Relaxed surfaces of Ti3InC2 (P63/mmc)

Miller indices refer to the conventional cell with roughly a = 3.1 Å, c = 19.1 Å. A slab's termination, or an adsorbate's site, needn't be the most stable one. Unless it was free, the lattice is the bulk crystal's, which may come from another functional.

A (0001) slab (4 C, 2 In and 6 Ti atoms), relaxed in r2SCAN with the first 5 atoms held:
12
Lattice="3.1178 0 0 -1.5589 2.7001 0 0 0 31.338" pbc="T T F"
Ti 0 0 12.12
C 1.559 0.9 13.412
Ti 0 1.8 14.449
In 0 0 16.889
Ti 0 1.8 19.33
In 0 0 7.337
Ti 1.559 0.9 9.789
C 0 1.8 10.832
C 1.559 0.9 20.367
Ti 0 0 21.647
C 0 1.8 22.977
Ti 1.559 0.9 23.963

A (10-12) slab (16 C, 8 In and 24 Ti atoms), relaxed in r2SCAN:
48
Lattice="3.1178 0 0 0 19.8284 0 0 0 27.2268" pbc="T T F"
Ti 1.559 6.51 7.627
In 1.559 3.701 8.242
C 0 7.384 8.487
Ti 0 1.233 8.826
C 1.559 0.019 9.25
Ti 1.559 8.239 9.843
Ti 0 18.409 9.907
Ti 0 5.806 9.991
C 1.559 16.932 10.22
In 1.559 13.113 10.818
Ti 0 15.705 10.765
C 0 9.317 10.854
In 0 3.107 11.073
C 1.559 6.605 11.158
Ti 1.559 0.565 11.328
Ti 1.559 10.147 11.92
C 0 19.12 11.873
Ti 0 7.634 12.332
Ti 1.559 17.641 12.359
Ti 1.559 5.157 12.652
C 0 16.147 12.798
Ti 1.559 14.896 13.347
In 0 12.306 13.407
C 1.559 8.718 13.475
In 1.559 2.375 13.82
C 0 5.963 13.752
Ti 0 19.613 13.88
C 1.559 18.362 14.428
Ti 0 9.524 14.575
Ti 1.559 7.047 14.895
Ti 0 16.868 14.867
Ti 0 4.533 15.307
C 1.559 15.389 15.354
Ti 0 14.116 15.899
C 0 8.076 16.069
In 1.559 11.574 16.154
In 0 1.568 16.409
C 1.559 5.364 16.373
Ti 1.559 18.804 16.462
C 0 17.577 17.007
Ti 1.559 8.874 17.235
Ti 1.559 16.1 17.32
Ti 0 6.442 17.384
C 0 14.662 17.977
Ti 1.559 13.447 18.401
C 1.559 7.297 18.74
In 0 10.979 18.985
Ti 0 8.171 19.6

A (10-10) slab (16 C, 8 In and 24 Ti atoms), relaxed in r2SCAN with the first 24 atoms held:
48
Lattice="3.1178 0 0 0 19.0788 0 0 0 28.2007" pbc="T T F"
C 1.559 1.293 11.85
C 1.559 8.247 11.85
Ti 1.559 11.868 11.85
Ti 1.559 16.75 11.85
Ti 0 0 12.75
In 0 4.77 12.75
Ti 0 9.539 12.75
In 0 14.309 12.75
Ti 1.559 2.329 13.65
Ti 1.559 7.211 13.65
C 1.559 10.832 13.65
C 1.559 17.786 13.65
C 0 1.293 14.55
C 0 8.247 14.55
Ti 0 11.868 14.55
Ti 0 16.75 14.55
Ti 1.559 0 15.45
In 1.559 4.77 15.45
Ti 1.559 9.539 15.45
In 1.559 14.309 15.45
Ti 0 2.329 16.35
Ti 0 7.211 16.35
C 0 10.832 16.35
C 0 17.786 16.35
In 0 4.77 7.313
Ti 1.559 2.317 8.389
Ti 1.559 7.223 8.389
C 0 1.245 9.129
C 0 8.295 9.129
In 1.559 4.77 10.011
Ti 1.559 0.027 10.192
Ti 1.559 9.513 10.192
C 0 10.846 10.941
C 0 17.772 10.941
Ti 0 2.36 10.959
Ti 0 7.18 10.959
Ti 1.559 11.899 17.242
Ti 1.559 16.719 17.242
C 1.559 1.307 17.259
C 1.559 8.233 17.259
Ti 0 9.566 18.009
Ti 0 19.052 18.009
In 0 14.309 18.189
C 1.559 10.784 19.072
C 1.559 17.834 19.072
Ti 0 11.856 19.811
Ti 0 16.762 19.811
In 1.559 14.309 20.888

A (10-11) slab (16 C, 8 In and 24 Ti atoms), relaxed in r2SCAN with the first 22 atoms held:
48
Lattice="3.1178 0 0 1.5589 19.269 0 0 0 28.171" pbc="T T F"
C 3.118 10.221 11.764
Ti 1.559 18.512 12.029
C 1.559 7.535 12.293
In 3.118 3.966 12.697
C 3.118 17.106 12.739
Ti 1.559 11.121 12.801
Ti 1.559 1.423 13.246
Ti 3.118 8.689 13.365
Ti 1.559 15.954 13.485
Ti 1.559 6.257 13.93
C 3.118 0.271 13.992
In 3.118 13.411 14.034
C 1.559 9.842 14.438
Ti 3.118 18.134 14.702
C 3.118 7.157 14.967
In 1.559 3.588 15.37
C 1.559 16.728 15.412
Ti 3.118 10.742 15.474
Ti 3.118 1.045 15.92
Ti 1.559 8.31 16.039
Ti 3.118 15.576 16.158
Ti 3.118 5.878 16.604
In 3.118 4.742 7.308
Ti 1.559 2.176 8.035
C 3.118 1.013 8.62
Ti 1.559 7.012 8.72
Ti 3.118 18.931 9.489
C 3.118 7.96 9.606
In 1.559 4.358 9.986
C 1.559 17.509 10.037
Ti 3.118 1.84 10.596
Ti 1.559 9.023 10.835
Ti 3.118 16.38 10.779
C 1.559 0.647 11.327
Ti 3.118 6.605 11.26
In 1.559 13.836 11.298
C 3.118 19.181 16.677
In 1.559 13.021 16.79
C 3.118 9.455 17.089
Ti 1.559 17.762 17.235
C 1.559 6.755 17.636
C 3.118 16.416 18.128
Ti 1.559 10.399 18.156
Ti 3.118 7.96 18.557
Ti 1.559 15.251 18.695
In 3.118 12.784 19.614
C 1.559 8.972 19.807
Ti 3.118 9.979 20.529

A (20-23) slab (32 C, 16 In and 48 Ti atoms), relaxed in r2SCAN with the first 50 atoms held:
96
Lattice="3.1178 0 0 1.5589 39.008 0 0 0 28.5" pbc="T T F"
Ti 3.118 16.011 11.599
Ti 1.559 37.887 11.642
Ti 1.559 20.754 11.685
Ti 1.559 30.459 11.906
In 1.559 13.436 11.972
C 3.118 9.848 12.131
Ti 3.118 27.994 12.302
C 3.118 36.435 12.254
C 3.118 19.553 12.351
C 1.559 7.133 12.474
In 3.118 3.544 12.633
Ti 1.559 25.529 12.699
Ti 1.559 35.235 12.919
Ti 1.559 0.97 13.006
Ti 1.559 18.102 12.963
Ti 1.559 10.675 13.226
In 3.118 32.66 13.293
C 1.559 29.072 13.451
Ti 3.118 8.21 13.623
C 3.118 16.651 13.575
C 1.559 38.777 13.671
C 3.118 26.356 13.795
Ti 1.559 5.745 14.02
In 1.559 22.768 13.953
Ti 1.559 15.45 14.24
Ti 3.118 20.193 14.327
Ti 3.118 37.326 14.283
Ti 3.118 29.899 14.547
In 3.118 12.876 14.614
C 1.559 9.287 14.772
Ti 1.559 27.434 14.944
C 1.559 35.875 14.895
C 1.559 18.993 14.992
C 3.118 6.572 15.115
In 1.559 2.984 15.274
Ti 3.118 24.969 15.34
Ti 3.118 0.409 15.647
Ti 3.118 17.542 15.604
Ti 3.118 34.674 15.561
Ti 3.118 10.114 15.867
In 1.559 32.099 15.934
C 3.118 28.511 16.093
C 1.559 16.09 16.216
Ti 1.559 7.649 16.264
C 3.118 38.216 16.313
C 1.559 25.796 16.436
In 3.118 22.207 16.594
Ti 3.118 5.184 16.661
Ti 3.118 14.89 16.881
Ti 1.559 36.765 16.925
In 3.118 4.687 7.31
Ti 1.559 26.626 7.703
Ti 1.559 2.078 7.86
C 3.118 0.877 8.363
In 1.559 23.771 8.429
C 3.118 27.573 8.495
Ti 1.559 6.855 8.874
Ti 3.118 38.478 9.139
Ti 3.118 21.251 9.177
C 1.559 37.021 9.586
C 1.559 20.05 9.665
C 3.118 7.74 9.822
Ti 1.559 28.504 9.818
In 1.559 4.121 9.955
Ti 3.118 26.046 10.049
Ti 3.118 35.844 10.248
Ti 3.118 1.566 10.393
Ti 3.118 18.648 10.46
In 1.559 33.272 10.591
C 3.118 29.611 10.821
C 1.559 17.194 10.924
C 1.559 0.326 11.039
Ti 1.559 8.718 11.122
In 3.118 23.344 11.234
C 1.559 26.918 11.177
Ti 3.118 6.276 11.379
Ti 1.559 19.605 16.986
Ti 1.559 29.382 17.202
In 1.559 12.294 17.334
C 3.118 8.719 17.391
Ti 3.118 26.913 17.435
C 3.118 35.366 17.628
C 3.118 18.432 17.655
C 1.559 5.987 17.751
Ti 1.559 16.98 18.115
Ti 1.559 34.13 18.068
Ti 1.559 9.586 18.52
Ti 3.118 7.126 18.752
C 1.559 27.849 18.754
In 3.118 31.638 18.783
C 3.118 15.579 18.906
Ti 1.559 14.377 19.39
Ti 3.118 28.795 19.548
C 1.559 8.048 20.069
In 3.118 11.859 20.141
Ti 3.118 9.001 20.86

A (1 0 -1 14) slab (36 C, 18 In and 54 Ti atoms), relaxed in r2SCAN with the first 68 atoms held:
108
Lattice="3.1178 0 0 0 42.3437 0 0 0 30.3645" pbc="T T F"
C 0 1.667 11.8
C 1.559 16.853 11.925
C 0 22.035 12.205
Ti 1.559 35.147 12.216
C 1.559 37.221 12.331
Ti 1.559 13.172 12.622
Ti 0 18.238 12.673
Ti 1.559 23.305 12.725
Ti 1.559 39.41 12.673
C 1.559 41.6 13.016
Ti 1.559 1.33 13.13
C 0 14.442 13.142
In 0 6.447 13.282
In 1.559 27.619 13.282
C 1.559 19.624 13.422
Ti 0 32.736 13.433
C 0 34.81 13.547
Ti 0 10.761 13.839
Ti 1.559 15.828 13.89
Ti 0 20.895 13.941
Ti 0 37 13.89
C 0 39.189 14.233
Ti 0 41.263 14.347
C 1.559 12.032 14.358
In 1.559 4.037 14.498
In 0 25.209 14.498
C 0 17.214 14.638
Ti 1.559 30.326 14.65
C 1.559 32.4 14.764
Ti 1.559 8.351 15.055
Ti 0 13.417 15.107
Ti 1.559 34.589 15.107
Ti 1.559 18.484 15.158
C 1.559 36.779 15.449
C 0 9.621 15.575
Ti 1.559 38.853 15.563
In 0 1.626 15.715
In 1.559 22.798 15.715
C 1.559 14.803 15.855
Ti 0 27.915 15.866
C 0 29.989 15.98
Ti 0 5.94 16.272
Ti 1.559 11.007 16.323
Ti 0 32.179 16.323
Ti 0 16.074 16.375
C 0 34.368 16.666
C 1.559 7.21 16.791
Ti 0 36.442 16.78
In 0 20.388 16.931
In 1.559 41.559 16.931
C 0 12.393 17.072
Ti 1.559 25.505 17.083
C 1.559 27.579 17.197
Ti 1.559 3.53 17.488
Ti 0 8.596 17.54
Ti 1.559 29.768 17.54
Ti 1.559 13.663 17.591
C 1.559 31.958 17.883
C 0 4.8 18.008
Ti 1.559 34.032 17.997
In 1.559 17.977 18.148
In 0 39.149 18.148
C 1.559 9.982 18.288
C 0 25.168 18.414
Ti 0 1.119 18.705
Ti 1.559 6.186 18.756
Ti 0 11.253 18.808
Ti 0 27.358 18.756
Ti 1.559 2.155 7.533
Ti 0 42.333 8.561
C 0 2.128 8.774
Ti 0 20.451 9.028
C 1.559 21.673 9.478
Ti 1.559 39.943 9.785
C 1.559 41.973 9.917
Ti 1.559 18.007 10.212
Ti 1.559 1.701 10.32
Ti 0 22.98 10.341
C 0 19.251 10.7
C 1.559 24.448 10.924
Ti 0 37.541 11.031
C 0 39.593 11.092
Ti 0 15.593 11.431
Ti 1.559 20.65 11.489
Ti 0 41.776 11.462
Ti 0 25.581 11.593
C 0 29.551 19.093
Ti 0 31.628 19.206
C 1.559 2.311 19.266
In 0 15.541 19.397
In 1.559 36.729 19.386
C 0 7.559 19.501
Ti 0 3.848 19.877
Ti 1.559 25.089 19.893
Ti 1.559 8.826 20.009
C 1.559 27.153 20.298
Ti 1.559 29.221 20.438
In 1.559 13.084 20.636
In 0 34.286 20.613
C 1.559 5.117 20.725
Ti 0 6.384 21.231
C 0 24.652 21.431
Ti 0 26.817 21.66
In 1.559 31.846 21.83
In 0 10.585 21.851
Ti 1.559 24.614 22.675
In 1.559 8.191 23.067
In 0 29.411 23.132

A (20-21) slab (32 C, 16 In and 48 Ti atoms), relaxed in r2SCAN with the first 54 atoms held:
96
Lattice="3.1178 0 0 1.5589 38.2531 0 0 0 29.117" pbc="T T F"
C 1.559 0.972 11.594
Ti 1.559 28.356 11.727
C 3.118 17.488 11.86
C 1.559 7.909 12.084
Ti 3.118 21.1 12.116
In 1.559 33.114 12.063
Ti 1.559 11.521 12.34
Ti 1.559 37.872 12.4
Ti 3.118 25.97 12.46
In 3.118 4.377 12.737
Ti 1.559 16.391 12.685
C 3.118 29.582 12.716
C 1.559 20.003 12.94
Ti 3.118 9.134 13.073
C 3.118 36.519 13.207
In 3.118 13.892 13.41
C 1.559 26.94 13.431
Ti 1.559 1.878 13.462
Ti 3.118 18.65 13.747
Ti 1.559 30.552 13.687
Ti 1.559 6.748 13.807
Ti 1.559 35.422 14.031
C 1.559 10.36 14.063
In 3.118 23.408 14.084
C 3.118 0.781 14.287
Ti 3.118 28.166 14.42
C 1.559 17.297 14.553
C 3.118 7.718 14.778
Ti 1.559 20.91 14.809
In 3.118 32.923 14.757
Ti 3.118 11.33 15.033
Ti 3.118 37.681 15.094
Ti 1.559 25.779 15.154
In 1.559 4.186 15.43
Ti 3.118 16.2 15.378
C 1.559 29.391 15.409
C 3.118 19.812 15.634
Ti 1.559 8.944 15.767
C 1.559 36.328 15.9
In 1.559 13.702 16.104
C 3.118 26.749 16.125
Ti 3.118 1.688 16.156
Ti 1.559 18.459 16.44
Ti 3.118 30.362 16.38
Ti 3.118 6.557 16.5
Ti 3.118 35.231 16.725
C 3.118 10.17 16.756
In 1.559 23.217 16.777
C 1.559 0.59 16.98
Ti 1.559 27.975 17.114
C 3.118 17.107 17.247
C 1.559 7.527 17.471
Ti 3.118 20.719 17.502
In 1.559 32.733 17.45
In 3.118 4.774 7.308
Ti 1.559 2.259 8.209
Ti 1.559 7.137 8.56
In 3.118 23.769 8.651
C 3.118 1.139 8.873
C 3.118 8.152 9.374
Ti 1.559 21.256 9.555
Ti 3.118 38.104 9.837
Ti 1.559 26.132 9.881
In 1.559 4.577 10.003
C 3.118 20.134 10.212
Ti 1.559 9.29 10.521
C 1.559 36.721 10.488
C 3.118 27.19 10.665
Ti 3.118 2.107 10.784
Ti 3.118 6.909 11.119
Ti 1.559 18.849 11.196
Ti 3.118 35.647 11.31
C 3.118 10.566 11.362
In 1.559 23.594 11.354
Ti 1.559 37.481 17.645
Ti 1.559 11.174 17.72
Ti 3.118 25.599 17.854
Ti 1.559 15.979 18.061
C 3.118 29.195 18.08
Ti 3.118 8.794 18.319
C 1.559 19.635 18.337
C 3.118 36.199 18.628
In 3.118 13.509 18.837
C 1.559 26.545 18.82
Ti 3.118 18.253 18.99
Ti 1.559 30.218 19.066
Ti 1.559 35.072 19.265
C 1.559 9.934 19.468
Ti 3.118 27.815 19.651
C 1.559 16.962 19.965
Ti 3.118 10.95 20.28
In 3.118 32.685 20.326
Ti 3.118 15.841 20.626
C 1.559 28.917 20.821
In 1.559 13.32 21.531
Ti 3.118 29.971 21.471

A (0001) slab (8 C, 4 In and 12 Ti atoms), relaxed in r2SCAN:
24
Lattice="3.1178 0 0 0 5.4003 0 0 0 33.7788" pbc="T T F"
In 0 0.806 7.382
Ti 1.559 0.841 9.814
Ti 0 3.507 9.777
C 1.559 4.413 10.792
C 0 1.737 10.854
Ti 1.559 2.627 12.124
Ti 0 5.328 12.123
C 1.559 0.826 13.413
C 0 3.53 13.414
Ti 1.559 4.428 14.45
Ti 0 1.727 14.45
In 1.559 2.628 16.89
In 0 5.328 16.889
Ti 0 1.728 19.329
Ti 1.559 4.427 19.329
C 1.559 0.83 20.365
C 0 3.526 20.365
Ti 1.559 2.628 21.656
Ti 0 5.327 21.655
C 1.559 4.437 22.925
C 0 1.713 22.987
Ti 1.559 0.807 24.001
Ti 0 3.541 23.965
In 1.559 3.506 26.396

A (1 0 -1 13) slab (32 C, 16 In and 48 Ti atoms), relaxed in r2SCAN with the first 58 atoms held:
96
Lattice="3.1178 0 0 1.5589 39.9517 0 0 0 29.5377" pbc="T T F"
Ti 1.559 39.762 11.545
C 3.118 22.381 11.606
C 3.118 2.01 11.821
Ti 1.559 23.667 12.087
Ti 3.118 18.6 12.19
Ti 1.559 13.534 12.293
In 1.559 27.995 12.512
Ti 3.118 33.115 12.508
C 3.118 35.191 12.559
C 3.118 14.82 12.774
Ti 3.118 37.39 12.835
C 1.559 20.009 12.896
C 3.118 39.589 13.111
Ti 1.559 1.714 13.162
In 3.118 6.833 13.157
Ti 3.118 21.294 13.376
Ti 1.559 16.228 13.479
Ti 3.118 11.162 13.582
In 3.118 25.623 13.802
Ti 1.559 30.742 13.797
C 1.559 32.819 13.848
C 1.559 12.448 14.063
Ti 1.559 35.018 14.124
C 3.118 17.636 14.185
In 1.559 4.461 14.446
C 1.559 37.217 14.4
Ti 1.559 39.293 14.451
Ti 1.559 18.922 14.666
Ti 3.118 13.856 14.769
Ti 1.559 8.79 14.872
In 1.559 23.251 15.091
Ti 3.118 28.37 15.087
C 3.118 30.447 15.138
C 3.118 10.075 15.352
Ti 3.118 32.645 15.414
C 1.559 15.264 15.475
In 3.118 2.089 15.736
C 3.118 34.844 15.69
Ti 3.118 36.921 15.74
Ti 3.118 16.549 15.955
Ti 1.559 11.483 16.058
Ti 3.118 6.417 16.161
In 3.118 20.878 16.381
Ti 1.559 25.998 16.376
C 1.559 28.074 16.427
C 1.559 7.703 16.642
Ti 1.559 30.273 16.703
C 3.118 12.891 16.764
C 1.559 32.472 16.979
Ti 1.559 34.548 17.03
In 3.118 39.668 17.025
Ti 1.559 14.177 17.245
Ti 3.118 9.111 17.348
Ti 1.559 4.045 17.451
In 1.559 18.506 17.67
C 3.118 25.702 17.716
C 3.118 5.331 17.931
Ti 3.118 27.901 17.992
Ti 1.559 2.39 7.541
Ti 3.118 20.705 8.476
Ti 3.118 0.258 8.629
C 3.118 2.404 8.782
C 1.559 21.939 8.891
Ti 1.559 18.303 9.725
Ti 3.118 23.27 9.715
Ti 3.118 37.856 9.938
C 3.118 39.891 9.997
C 3.118 19.555 10.185
Ti 1.559 2.022 10.339
C 1.559 24.755 10.254
Ti 1.559 20.975 10.933
Ti 3.118 25.908 10.887
Ti 3.118 15.904 11.022
Ti 1.559 35.48 11.247
C 1.559 37.539 11.248
C 1.559 17.176 11.448
C 1.559 10.51 18.049
C 3.118 30.104 18.262
Ti 3.118 32.183 18.311
In 1.559 37.293 18.33
Ti 1.559 6.825 18.54
Ti 3.118 11.788 18.517
In 3.118 16.081 19.009
Ti 1.559 25.669 19.198
C 3.118 8.116 19.35
C 1.559 27.744 19.539
Ti 1.559 29.816 19.617
In 3.118 34.887 19.634
Ti 1.559 9.396 19.817
In 1.559 13.615 20.299
C 3.118 25.281 20.75
Ti 3.118 27.451 20.911
In 1.559 32.486 20.926
In 3.118 11.263 21.596
Ti 1.559 25.283 21.995
In 3.118 30.093 22.3

A (10-13) slab (20 C, 10 In and 30 Ti atoms), relaxed in r2SCAN with the first 31 atoms held:
60
Lattice="3.1178 0 0 1.5589 20.7272 0 0 0 29.7757" pbc="T T F"
In 1.559 12.116 11.781
Ti 3.118 14.714 11.907
Ti 1.559 4.175 12.321
Ti 3.118 6.67 12.402
Ti 1.559 9.166 12.484
Ti 1.559 19.353 12.898
In 1.559 1.225 13.024
C 3.118 18.048 13.322
C 3.118 4.777 13.554
Ti 1.559 16.506 13.645
C 1.559 7.508 13.736
C 3.118 14.965 13.969
In 3.118 11.061 14.267
Ti 1.559 13.659 14.392
Ti 3.118 3.12 14.806
Ti 1.559 5.615 14.888
Ti 3.118 8.11 14.97
Ti 3.118 18.298 15.384
In 3.118 0.169 15.509
C 1.559 16.993 15.807
C 1.559 3.722 16.04
Ti 3.118 15.451 16.131
C 3.118 6.453 16.221
C 1.559 13.91 16.454
In 1.559 10.005 16.752
Ti 3.118 12.604 16.877
Ti 1.559 2.064 17.292
Ti 3.118 4.56 17.373
Ti 1.559 7.055 17.455
Ti 1.559 17.243 17.869
In 3.118 19.841 17.995
Ti 1.559 6.204 7.631
In 1.559 3.263 7.807
Ti 3.118 0.659 8.076
C 3.118 20.106 8.323
C 3.118 6.987 8.586
Ti 1.559 18.609 8.831
C 3.118 17.05 9.004
Ti 1.559 15.817 9.454
Ti 3.118 5.191 9.819
Ti 1.559 7.642 10.065
In 3.118 2.315 10.487
Ti 3.118 20.427 10.453
C 1.559 19.087 10.853
C 1.559 5.829 11.095
Ti 3.118 17.57 11.195
C 3.118 8.537 11.26
C 1.559 16.015 11.489
C 3.118 15.953 18.306
C 3.118 2.684 18.508
Ti 1.559 14.443 18.477
C 1.559 5.393 18.679
C 3.118 12.907 18.994
Ti 1.559 11.644 19.253
In 3.118 9.021 19.418
Ti 1.559 3.575 19.697
Ti 3.118 6.027 19.937
C 3.118 4.21 21.176
In 1.559 7.771 21.963
Ti 1.559 4.922 22.179

A (10-14) slab (20 C, 10 In and 30 Ti atoms), relaxed in r2SCAN with the first 35 atoms held:
60
Lattice="3.1178 0 0 0 21.9238 0 0 0 29.5817" pbc="T T F"
C 1.559 8.983 11.539
Ti 1.559 20.847 12.049
Ti 0 4.501 12.105
C 0 19.501 12.322
In 0 1.49 12.469
Ti 1.559 6.971 12.469
In 0 12.452 12.469
Ti 1.559 17.933 12.469
C 0 16.365 12.615
Ti 0 9.441 12.833
Ti 1.559 15.02 12.888
C 1.559 4.96 13.398
C 0 7.653 13.889
Ti 0 19.516 14.399
Ti 1.559 3.171 14.454
C 1.559 18.171 14.672
In 1.559 0.16 14.818
Ti 0 5.641 14.818
In 1.559 11.122 14.818
Ti 0 16.603 14.818
C 1.559 15.035 14.965
Ti 1.559 8.111 15.182
Ti 0 13.69 15.238
C 0 3.63 15.748
C 1.559 6.323 16.238
Ti 1.559 18.186 16.749
Ti 0 1.841 16.804
C 0 16.841 17.022
Ti 1.559 4.311 17.168
In 0 9.792 17.168
Ti 1.559 15.273 17.168
In 0 20.754 17.168
C 0 13.705 17.315
Ti 0 6.781 17.532
Ti 1.559 12.359 17.587
Ti 1.559 1.509 7.49
In 0 4.121 7.518
C 0 0.21 7.596
Ti 0 7.061 7.676
C 0 19.026 7.914
Ti 1.559 20.589 7.923
Ti 1.559 17.755 8.206
C 1.559 7.727 8.715
Ti 0 0.274 9.748
Ti 1.559 5.804 9.736
C 1.559 20.822 9.988
In 1.559 2.869 10.073
Ti 0 19.279 10.151
Ti 0 8.214 10.257
C 1.559 17.671 10.266
Ti 0 16.365 10.55
C 0 6.289 11.077
C 1.559 2.316 18.084
C 0 4.983 18.551
Ti 0 3.066 19.373
In 1.559 8.387 19.603
Ti 1.559 5.457 19.878
C 1.559 3.541 20.914
Ti 0 4.177 21.977
In 0 7.064 22.048

A (1 0 -1 14) slab (36 C, 18 In and 54 Ti atoms), relaxed in r2SCAN with the first 57 atoms held:
108
Lattice="3.1178 0 0 0 42.3437 0 0 0 28.7423" pbc="T T F"
In 1.559 13.156 11.66
In 0 34.328 11.66
C 1.559 5.161 11.8
Ti 0 18.273 11.811
C 0 20.347 11.925
Ti 0 38.642 12.216
Ti 1.559 1.365 12.268
Ti 0 6.432 12.319
Ti 0 22.537 12.268
C 0 24.726 12.611
Ti 0 26.8 12.725
C 1.559 39.912 12.736
In 0 10.745 12.876
In 1.559 31.917 12.876
C 0 2.751 13.016
Ti 1.559 15.863 13.027
C 1.559 17.937 13.142
Ti 1.559 36.231 13.433
Ti 1.559 4.021 13.536
Ti 1.559 20.126 13.484
Ti 0 41.298 13.484
C 1.559 22.316 13.827
Ti 1.559 24.389 13.941
C 0 37.502 13.953
In 1.559 8.335 14.093
In 0 29.507 14.093
C 1.559 0.34 14.233
Ti 0 13.452 14.244
C 0 15.526 14.358
Ti 0 33.821 14.65
Ti 0 17.716 14.701
Ti 1.559 38.887 14.701
Ti 0 1.611 14.752
C 0 19.905 15.044
Ti 0 21.979 15.158
C 1.559 35.091 15.169
In 0 5.924 15.309
In 1.559 27.096 15.309
C 0 40.273 15.449
Ti 1.559 11.042 15.461
C 1.559 13.116 15.575
Ti 1.559 15.305 15.918
Ti 1.559 31.41 15.866
Ti 0 36.477 15.918
Ti 1.559 41.544 15.969
C 1.559 17.494 16.26
Ti 1.559 19.568 16.375
C 0 32.68 16.386
In 1.559 3.514 16.526
In 0 24.686 16.526
Ti 0 8.631 16.677
C 1.559 37.863 16.666
C 0 10.705 16.791
Ti 0 12.895 17.134
Ti 0 29 17.083
Ti 1.559 34.066 17.134
Ti 0 39.133 17.186
Ti 0 6.005 7.412
C 1.559 7.225 7.873
Ti 1.559 25.093 8.185
Ti 1.559 3.562 8.582
Ti 0 8.52 8.749
C 0 4.797 9.079
C 1.559 9.984 9.344
Ti 0 23.04 9.367
C 0 25.128 9.456
Ti 0 1.13 9.795
Ti 1.559 6.187 9.874
Ti 0 27.266 9.945
Ti 0 11.126 9.983
C 0 29.196 10.164
C 1.559 2.38 10.266
C 0 7.558 10.592
Ti 1.559 20.664 10.62
C 1.559 22.689 10.703
Ti 1.559 41.055 11.017
Ti 0 3.786 11.061
Ti 1.559 24.896 11.056
Ti 1.559 8.83 11.157
Ti 1.559 29.264 11.323
C 1.559 27.1 11.363
C 0 42.309 11.491
C 0 15.093 17.463
Ti 0 17.17 17.588
C 1.559 30.192 17.647
In 0 1.074 17.754
In 1.559 22.272 17.759
C 0 35.439 17.879
C 1.559 8.326 18.037
Ti 1.559 6.165 18.067
Ti 1.559 10.523 18.344
Ti 0 31.728 18.255
Ti 1.559 36.706 18.386
C 1.559 12.721 18.69
Ti 1.559 14.783 18.794
In 0 19.842 18.99
In 1.559 40.98 19.007
C 1.559 32.998 19.103
C 0 6.219 19.225
Ti 0 8.151 19.468
Ti 0 34.264 19.608
C 0 10.297 19.967
Ti 0 12.397 20.021
In 1.559 17.407 20.211
In 0 38.476 20.222
Ti 1.559 10.267 21.221
In 1.559 36.079 21.439
In 0 14.952 21.494

A (1 0 -1 15) slab (36 C, 18 In and 54 Ti atoms), relaxed in r2SCAN with the first 65 atoms held:
108
Lattice="3.1178 0 0 1.5589 44.7707 0 0 0 29.3681" pbc="T T F"
C 1.559 24.152 11.585
C 3.118 1.359 11.777
Ti 3.118 15.28 11.761
Ti 3.118 3.429 11.947
Ti 1.559 20.344 11.95
Ti 3.118 37.258 11.953
Ti 3.118 25.407 12.139
C 3.118 39.329 12.123
In 1.559 8.54 12.238
C 1.559 16.536 12.315
Ti 3.118 41.508 12.525
C 3.118 21.709 12.736
In 3.118 29.704 12.813
Ti 1.559 12.838 12.911
C 3.118 43.687 12.927
Ti 1.559 0.986 13.098
Ti 3.118 17.901 13.101
Ti 1.559 34.816 13.103
Ti 1.559 22.965 13.29
C 1.559 36.886 13.274
In 3.118 6.098 13.388
C 3.118 14.093 13.465
Ti 1.559 39.065 13.676
C 1.559 19.266 13.886
In 1.559 27.262 13.964
Ti 3.118 10.395 14.062
C 1.559 41.244 14.078
Ti 1.559 43.314 14.248
Ti 1.559 15.458 14.251
Ti 3.118 32.373 14.254
Ti 3.118 20.522 14.44
C 3.118 34.443 14.424
In 1.559 3.655 14.539
C 1.559 11.651 14.616
Ti 3.118 36.622 14.827
C 3.118 16.823 15.037
In 3.118 24.819 15.114
Ti 1.559 7.952 15.213
C 3.118 38.802 15.229
Ti 3.118 13.016 15.402
Ti 1.559 29.93 15.405
Ti 3.118 40.872 15.399
Ti 1.559 18.079 15.591
C 1.559 32 15.575
In 3.118 1.212 15.69
C 3.118 9.208 15.767
Ti 1.559 34.18 15.977
C 1.559 14.381 16.188
In 1.559 22.376 16.265
Ti 3.118 5.509 16.363
C 1.559 36.359 16.379
Ti 1.559 38.429 16.55
Ti 1.559 10.573 16.552
Ti 3.118 27.488 16.555
Ti 3.118 15.637 16.742
C 3.118 29.558 16.726
In 3.118 43.54 16.84
C 1.559 6.765 16.917
Ti 3.118 31.737 17.128
C 3.118 11.938 17.338
In 3.118 19.934 17.415
Ti 1.559 3.067 17.514
C 3.118 33.916 17.53
Ti 3.118 8.13 17.703
Ti 3.118 35.986 17.7
Ti 1.559 1.849 7.362
Ti 1.559 44.53 8.492
C 3.118 1.842 8.63
In 3.118 16.159 8.649
Ti 3.118 3.967 9.178
C 3.118 5.892 9.449
Ti 3.118 20.2 9.51
Ti 3.118 42.126 9.675
In 1.559 13.596 9.845
C 3.118 44.145 9.816
C 1.559 21.425 9.992
Ti 1.559 1.573 10.227
C 1.559 3.767 10.595
Ti 1.559 5.928 10.611
Ti 1.559 17.722 10.619
Ti 1.559 39.692 10.83
Ti 3.118 22.711 10.905
C 1.559 41.748 10.958
In 3.118 11.062 11.054
C 3.118 18.984 11.164
Ti 1.559 43.955 11.378
C 1.559 27.423 17.725
Ti 1.559 13.194 17.892
C 3.118 4.343 18.081
In 1.559 40.954 18.081
Ti 1.559 29.323 18.162
C 1.559 9.493 18.491
Ti 3.118 0.765 18.633
In 1.559 17.449 18.598
C 1.559 31.468 18.707
Ti 1.559 5.71 18.824
Ti 1.559 33.547 18.845
Ti 3.118 10.754 19.042
C 1.559 1.886 19.301
C 3.118 7.063 19.624
In 3.118 14.944 19.785
Ti 3.118 3.362 19.918
Ti 3.118 31.374 19.966
Ti 1.559 8.318 20.181
C 1.559 4.651 20.812
In 1.559 12.392 20.984
Ti 3.118 5.878 21.289
In 3.118 9.828 22.181
